Relaxed structures: Fm-3m Al(111) on Im-3m W(111)

7 cells of Al(111) on 3 of W(111), with [12-3] along [1-21]; the film is strained by +4.0% and +4.0% in the plane and −2.9% along its normal. The learned potential PET-MAD placed the film on the substrate, for up to three pairs of terminations. DFT then relaxed up to 6 Å on each side of the interface, with the rest of the substrate held and the rest of the film rigid, and the same atoms of each slab alone.

The interface (Al42W39), relaxed in r2SCAN+rVV10:
81
Lattice="0 7.7376 0 -6.7009 -3.8688 0 0 0 38.4" pbc="T T F"
W -4.463 -0.004 7.364
W -6.696 3.865 7.364
W -2.229 3.865 7.364
W -6.694 1.286 8.094
W -2.227 1.286 8.094
W -4.461 5.154 8.094
W -6.697 -1.295 8.882
W -4.463 2.573 8.882
W -2.229 6.442 8.882
W -4.463 -0.002 9.851
W -6.697 3.867 9.851
W -2.23 3.867 9.851
W -6.698 1.288 10.767
W -2.231 1.288 10.767
W -4.464 5.157 10.767
W -6.699 -1.29 11.677
W -4.465 2.579 11.677
W -2.232 6.447 11.677
W -4.467 0 12.6
W 0 0 12.6
W -2.234 3.869 12.6
W -4.465 -2.578 13.521
W -2.236 1.293 13.521
W -0.003 5.157 13.521
W -2.235 -1.291 14.419
W -4.465 2.579 14.419
W -0.001 2.583 14.418
W -0.001 0 15.325
W -4.468 0.001 15.355
W -2.234 3.87 15.367
W -4.468 -2.572 16.197
W -6.693 1.29 16.197
W -2.24 1.285 16.195
W -2.247 -1.296 17.176
W -4.455 2.575 17.18
W -0.002 2.592 17.17
W -0.001 0.002 17.981
W -2.233 3.87 18.083
W -4.471 0 18.153
Al -4.544 -2.575 18.88
Al -2.207 1.226 18.878
Al -6.663 1.355 18.88
Al -4.268 2.637 19.801
Al -0.14 2.729 19.789
Al -2.298 6.249 19.796
Al -0.007 0.012 20.503
Al -4.474 0.008 20.914
Al -3.625 4.899 21.949
Al -2.5 2.193 21.986
Al -0.713 4.513 21.961
Al -6.285 -1.953 22.236
Al -1.898 -0.555 22.23
Al -5.32 2.5 22.23
Al -3.221 -1.095 24.388
Al -6.093 -0.542 24.388
Al -1.306 1.116 24.388
Al -4.178 1.669 24.388
Al -2.264 3.879 24.388
Al -5.136 4.432 24.388
Al -0.349 6.09 24.388
Al -4.816 -1.647 26.617
Al -0.03 0.011 26.617
Al -2.902 0.563 26.617
Al -5.774 1.116 26.617
Al -0.987 2.774 26.617
Al -3.859 3.327 26.617
Al -1.945 5.537 26.617
Al -6.411 -2.202 28.838
Al -1.625 -0.544 28.838
Al -4.496 0.009 28.838
Al -2.582 2.22 28.838
Al -5.454 2.772 28.838
Al -0.667 4.43 28.838
Al -3.539 4.983 28.838
Al -3.225 -1.097 31.1
Al -6.097 -0.544 31.1
Al -1.311 1.114 31.1
Al -4.183 1.666 31.1
Al -2.268 3.877 31.1
Al -5.14 4.43 31.1
Al -0.354 6.088 31.1

The strained slab of Fm-3m Al(111) alone (Al42), relaxed in r2SCAN+rVV10:
42
Lattice="0 7.7376 0 -6.7009 -3.8688 0 0 0 25.6" pbc="T T F"
Al -4.817 -1.595 7.126
Al -0.031 0.063 7.126
Al -2.902 0.616 7.126
Al -5.774 1.168 7.126
Al -0.988 2.826 7.126
Al -3.86 3.379 7.126
Al -1.945 5.59 7.126
Al -6.419 -2.164 9.424
Al -1.632 -0.506 9.424
Al -4.504 0.047 9.424
Al -2.59 2.257 9.424
Al -5.462 2.81 9.424
Al -0.675 4.468 9.424
Al -3.547 5.021 9.424
Al -3.239 -1.069 11.686
Al -6.111 -0.517 11.686
Al -1.324 1.142 11.686
Al -4.196 1.694 11.686
Al -2.282 3.905 11.686
Al -5.154 4.458 11.686
Al -0.367 6.116 11.686
Al -4.834 -1.622 13.914
Al -0.048 0.036 13.914
Al -2.92 0.589 13.914
Al -5.792 1.141 13.914
Al -1.005 2.8 13.914
Al -3.877 3.352 13.914
Al -1.963 5.563 13.914
Al -6.429 -2.176 16.136
Al -1.643 -0.518 16.136
Al -4.514 0.034 16.136
Al -2.6 2.245 16.136
Al -5.472 2.798 16.136
Al -0.685 4.456 16.136
Al -3.557 5.008 16.136
Al -3.243 -1.071 18.398
Al -6.115 -0.519 18.398
Al -1.329 1.139 18.398
Al -4.201 1.692 18.398
Al -2.286 3.903 18.398
Al -5.158 4.455 18.398
Al -0.372 6.113 18.398
